Relaxed surfaces of Fe3Ga (Fm-3m)

Miller indices refer to the conventional cell with roughly a = 5.7 Å. A slab's termination, or an adsorbate's site, needn't be the most stable one. Unless it was free, the lattice is the bulk crystal's, which may come from another functional.

A (110) slab (18 Fe and 6 Ga atoms, net moment 38.4 μB), relaxed in PBEsol:
24
Lattice="4.0064 0 0 0 5.6659 0 0 0 24.156" pbc="T T F"
Ga 0 2.833 6.801
Fe 0 0 7.064
Fe 2.003 1.428 7.16
Fe 2.003 4.238 7.16
Fe 0 1.434 8.962
Fe 0 4.232 8.962
Fe 2.003 2.833 9.132
Ga 2.003 0 9.163
Fe 0 0 11.021
Ga 0 2.833 10.994
Fe 2.003 1.416 11.148
Fe 2.003 4.25 11.148
Fe 0 1.417 13.008
Fe 0 4.249 13.008
Fe 2.003 2.833 13.135
Ga 2.003 0 13.162
Fe 0 0 15.024
Ga 0 2.833 14.993
Fe 2.003 1.399 15.194
Fe 2.003 4.267 15.194
Fe 0 1.405 16.996
Fe 0 4.261 16.996
Fe 2.003 2.833 17.092
Ga 2.003 0 17.355

A (311) slab (36 Fe and 12 Ga atoms, net moment 77.1 μB), relaxed in PBEsol:
48
Lattice="6.9393 0 0 2.3131 7.6717 0 0 0 24.39" pbc="T T F"
Ga 2.46 3.468 7.177
Fe 3.419 7.301 7.304
Fe 7.115 4.155 7.735
Fe 3.378 1.092 8.044
Fe 4.64 4.845 8.013
Fe 1.142 1.79 8.352
Fe 2.298 5.54 8.416
Ga 5.726 2.293 8.545
Ga 6.954 6.447 8.584
Fe 4.623 6.966 9.188
Fe 3.559 3.11 9.279
Fe 6.855 0.031 9.569
Fe 1.25 3.805 9.745
Fe 5.869 4.501 9.973
Fe 4.589 0.719 10.076
Ga 2.27 1.411 10.491
Ga 3.533 5.198 10.546
Fe 6.886 2.091 10.837
Fe 8.103 5.947 10.851
Fe 4.667 2.808 11.401
Fe 5.791 6.597 11.358
Fe 3.429 7.324 11.697
Fe 2.35 3.48 11.829
Ga 5.761 0.351 12.215
Ga 6.961 4.182 12.175
Fe 3.433 1.053 12.561
Fe 4.667 4.881 12.693
Fe 1.116 1.725 12.989
Fe 2.305 5.608 13.032
Fe 6.933 6.258 13.539
Fe 5.836 2.443 13.553
Ga 4.563 7.007 13.844
Ga 3.513 3.122 13.899
Fe 1.193 3.814 14.314
Fe 6.854 0.032 14.417
Fe 4.533 0.729 14.645
Fe 5.867 4.502 14.821
Fe 2.224 1.423 15.111
Fe 3.473 5.239 15.202
Ga 6.996 2.241 15.845
Ga 8.081 5.758 15.806
Fe 4.641 2.743 16.038
Fe 5.798 6.665 15.974
Fe 2.404 3.442 16.346
Fe 3.456 7.36 16.377
Fe 5.607 0.378 16.655
Fe 4.676 4.904 17.086
Ga 3.323 1.065 17.213

A (100) slab (24 Fe and 8 Ga atoms, net moment 51.5 μB), relaxed in PBEsol:
32
Lattice="4.0064 0 0 0 8.0128 0 0 0 25.4718" pbc="T T F"
Fe 2.003 4.17 7.289
Fe 0 5.533 7.378
Ga 2.003 6.502 8.187
Ga 2.003 1.921 8.444
Fe 0 3.547 8.453
Fe 0 0.077 8.553
Fe 2.003 4.123 9.694
Fe 0 5.988 9.722
Fe 2.003 0.055 9.958
Fe 0 1.874 10.03
Ga 0 4.01 11.242
Fe 2.003 2.082 11.332
Fe 2.003 6.015 11.304
Ga 0 7.88 11.36
Fe 2.003 0.086 12.718
Fe 0 1.981 12.707
Fe 2.003 4.029 12.765
Fe 0 5.924 12.754
Fe 0 3.927 14.139
Ga 2.003 6.142 14.111
Ga 2.003 2 14.23
Fe 0 8.008 14.168
Fe 2.003 4.135 15.442
Fe 0 5.955 15.514
Fe 2.003 0.021 15.75
Fe 0 1.886 15.778
Fe 2.003 5.933 16.918
Fe 2.003 2.463 17.019
Ga 0 4.089 17.028
Ga 0 7.521 17.284
Fe 2.003 0.477 18.094
Fe 0 1.839 18.183

A (331) slab (48 Fe and 16 Ga atoms, net moment 103.1 μB), relaxed in PBEsol:
64
Lattice="4.0064 0 0 0 17.4635 0 0 0 24.5388" pbc="T T F"
Fe 0 17.285 7.231
Ga 2.003 5.763 7.514
Ga 0 14.555 7.504
Fe 0 7.173 7.605
Fe 2.003 15.923 7.558
Fe 0 4.564 8.111
Fe 2.003 13.308 8.105
Fe 2.003 3.247 8.442
Fe 0 11.983 8.487
Fe 0 1.921 8.678
Fe 2.003 10.652 8.677
Ga 2.003 0.536 8.819
Ga 0 9.262 8.901
Fe 2.003 7.788 9.114
Fe 0 16.508 9.336
Fe 2.003 15.139 9.75
Fe 0 6.404 9.757
Fe 2.003 5.047 9.975
Fe 0 13.812 9.967
Ga 0 3.688 10.375
Ga 2.003 12.427 10.369
Fe 2.003 2.261 10.606
Fe 0 11 10.663
Fe 2.003 9.614 10.921
Fe 0 0.906 10.977
Fe 2.003 17.03 11.228
Fe 0 8.306 11.287
Ga 2.003 6.929 11.543
Ga 0 15.64 11.634
Fe 0 5.553 11.988
Fe 2.003 14.255 11.978
Fe 2.003 4.132 12.265
Fe 0 12.872 12.273
Fe 0 2.748 12.561
Fe 2.003 11.451 12.551
Ga 2.003 1.364 12.905
Ga 0 10.075 12.996
Fe 2.003 8.698 13.252
Fe 0 17.437 13.311
Fe 0 7.39 13.618
Fe 2.003 16.098 13.562
Fe 2.003 6.004 13.876
Fe 0 14.743 13.933
Ga 0 4.576 14.169
Ga 2.003 13.316 14.164
Fe 2.003 3.192 14.571
Fe 0 11.957 14.564
Fe 0 1.865 14.789
Fe 2.003 10.6 14.782
Fe 2.003 0.496 15.203
Fe 0 9.216 15.425
Ga 2.003 7.742 15.638
Ga 0 16.468 15.719
Fe 0 6.352 15.862
Fe 2.003 15.083 15.861
Fe 2.003 5.021 16.052
Fe 0 13.757 16.097
Fe 0 3.696 16.434
Fe 2.003 12.44 16.428
Fe 2.003 9.831 16.933
Fe 0 1.081 16.981
Ga 2.003 2.449 17.034
Ga 0 11.241 17.025
Fe 2.003 17.182 17.308
